Relaxed structures from a DFT study of gaseous InH2(hmds); name: (bis(trimethylsilyl)amido)dihydridoindium

They can include metastable forms and fragments. An ion may have rearranged or come apart. Learned potentials proposed many of the starting structures.

The neutral form of InH2(hmds) (6 C, 20 H, 1 In, 1 N and 2 Si atoms, singlet), relaxed in ωB97X-D3(BJ):
30
pbc="F F F"
In -2.021 1.114 1.334
H -3.611 0.65 0.877
H -1.607 2.227 2.577
C -0.176 -1.015 2.896
Si 0.664 -0.605 1.26
C 1.181 -2.204 0.43
C 2.196 0.407 1.63
N -0.474 0.254 0.309
Si -0.475 0.497 -1.386
C -1.598 1.97 -1.735
C 1.243 0.886 -2.024
C -1.147 -0.981 -2.321
H -0.419 -0.104 3.471
H -1.105 -1.59 2.736
H 0.476 -1.626 3.54
H 1.666 -2.014 -0.54
H 0.31 -2.854 0.25
H 1.898 -2.758 1.058
H 2.892 -0.14 2.288
H 1.926 1.352 2.13
H 2.735 0.661 0.704
H -2.647 1.759 -1.465
H -1.596 2.23 -2.806
H -1.265 2.868 -1.185
H 1.23 1.058 -3.113
H 1.942 0.056 -1.829
H 1.649 1.788 -1.54
H -0.514 -1.869 -2.162
H -1.191 -0.787 -3.405
H -2.164 -1.229 -1.977

The cation of InH2(hmds) (6 C, 20 H, 1 In, 1 N and 2 Si atoms, charge +1, doublet), relaxed in ωB97X-D3(BJ):
30
pbc="F F F"
In -2.039 1.111 1.34
H -3.396 0.131 1.121
H -1.472 2.524 2.068
C -0.279 -0.999 2.858
Si 0.715 -0.724 1.299
C 1.165 -2.307 0.446
C 2.153 0.419 1.589
N -0.393 0.215 0.258
Si -0.418 0.562 -1.494
C -1.582 2.017 -1.635
C 1.301 0.96 -2.065
C -1.135 -0.975 -2.257
H -0.525 -0.051 3.371
H -1.206 -1.565 2.666
H 0.299 -1.584 3.59
H 1.701 -2.121 -0.498
H 0.278 -2.922 0.232
H 1.832 -2.896 1.097
H 2.835 -0.053 2.316
H 1.835 1.386 2.006
H 2.719 0.603 0.664
H -2.609 1.764 -1.311
H -1.679 2.338 -2.684
H -1.224 2.894 -1.069
H 1.283 1.194 -3.142
H 1.983 0.108 -1.922
H 1.714 1.834 -1.54
H -0.46 -1.836 -2.147
H -1.283 -0.795 -3.335
H -2.113 -1.234 -1.822

The anion of InH2(hmds) (6 C, 20 H, 1 In, 1 N and 2 Si atoms, charge -1, doublet), relaxed in ωB97X-D3(BJ):
30
pbc="F F F"
In -1.603 1.023 -2.155
H -0.953 2.685 -2.258
H -1.094 0.015 -3.535
C -1.754 2.494 0.978
Si -0.472 1.116 0.946
C -0.72 0.201 2.587
C 1.221 1.953 1.058
N -0.617 0.127 -0.419
Si 0.314 -1.24 -0.782
C -0.716 -2.605 -1.572
C 1.751 -0.855 -1.943
C 1.118 -2.046 0.734
H -1.654 3.073 1.913
H -2.776 2.082 0.933
H -1.634 3.18 0.126
H -1.663 -0.371 2.566
H 0.097 -0.499 2.813
H -0.782 0.928 3.416
H 1.39 2.561 0.154
H 2.029 1.205 1.117
H 1.299 2.612 1.94
H -0.09 -3.482 -1.815
H -1.513 -2.929 -0.882
H -1.19 -2.248 -2.499
H 1.376 -0.425 -2.885
H 2.427 -0.118 -1.478
H 2.336 -1.761 -2.18
H 1.781 -1.351 1.274
H 1.728 -2.905 0.404
H 0.363 -2.42 1.445

The neutral form of InH(hmds) (6 C, 19 H, 1 In, 1 N and 2 Si atoms, doublet), relaxed in ωB97X-D3(BJ):
29
pbc="F F F"
In -2.471 -1.235 -0.534
H -2.869 -1.567 -2.223
C 1.578 -0.57 -2.086
Si 0.727 -1.209 -0.545
C 0.169 -2.978 -0.878
C 1.965 -1.23 0.862
N -0.672 -0.292 -0.157
Si -0.746 1.231 0.63
C 0.565 2.398 -0.028
C -0.542 1.085 2.487
C -2.443 1.969 0.288
H 0.882 -0.565 -2.941
H 1.939 0.46 -1.942
H 2.444 -1.198 -2.353
H -0.324 -3.423 0.003
H 1.03 -3.62 -1.124
H -0.522 -3.04 -1.738
H 1.516 -1.643 1.779
H 2.842 -1.846 0.602
H 2.329 -0.216 1.092
H 0.49 3.383 0.463
H 0.454 2.548 -1.113
H 1.579 2.011 0.158
H 0.444 0.67 2.746
H -0.636 2.067 2.98
H -1.308 0.417 2.913
H -2.625 2.069 -0.795
H -2.539 2.972 0.734
H -3.252 1.354 0.721

The cation of InH(hmds) (6 C, 19 H, 1 In, 1 N and 2 Si atoms, charge +1, singlet), relaxed in ωB97X-D3(BJ):
29
pbc="F F F"
In -1.258 1.919 0.883
H -2.101 3.208 1.475
C -0.912 -2.405 0.88
Si -0.057 -0.842 1.4
C 1.743 -1.116 1.755
C -0.924 -0.085 2.902
N -0.269 0.414 0.191
Si 0.187 0.647 -1.489
C -0.581 -0.655 -2.565
C 2.033 0.701 -1.668
C -0.562 2.344 -1.863
H -1.978 -2.236 0.661
H -0.444 -2.827 -0.023
H -0.842 -3.166 1.673
H 2.259 -1.522 0.871
H 2.251 -0.184 2.046
H 1.87 -1.844 2.572
H -2.007 0.086 2.741
H -0.877 -0.767 3.766
H -0.448 0.85 3.256
H -0.363 -0.457 -3.627
H -0.174 -1.65 -2.327
H -1.674 -0.698 -2.442
H 2.485 1.47 -1.023
H 2.314 0.921 -2.71
H 2.482 -0.269 -1.404
H -0.359 2.641 -2.904
H -0.126 3.158 -1.251
H -1.667 2.362 -1.776

The anion of InH(hmds) (6 C, 19 H, 1 In, 1 N and 2 Si atoms, charge -1, singlet), relaxed in ωB97X-D3(BJ):
29
pbc="F F F"
In -2.736 -1.446 0.389
H -3.256 -0.109 1.645
C 1.416 -1.504 -1.79
Si 0.655 -1.403 -0.059
C 0.336 -3.192 0.449
C 2.044 -0.806 1.086
N -0.732 -0.452 0.029
Si -0.767 1.238 -0.021
C -2.366 1.876 -0.792
C 0.606 1.996 -1.093
C -0.594 2.039 1.678
H 2.285 -2.185 -1.808
H 1.749 -0.514 -2.142
H 0.667 -1.881 -2.507
H -0.403 -3.672 -0.211
H 1.275 -3.772 0.405
H -0.055 -3.252 1.478
H 2.368 0.219 0.842
H 1.695 -0.805 2.132
H 2.927 -1.466 1.019
H -2.483 1.486 -1.818
H -2.367 2.979 -0.843
H -3.236 1.561 -0.195
H 0.514 1.659 -2.139
H 1.615 1.729 -0.741
H 0.526 3.097 -1.083
H -1.387 1.653 2.338
H 0.382 1.787 2.126
H -0.678 3.139 1.627
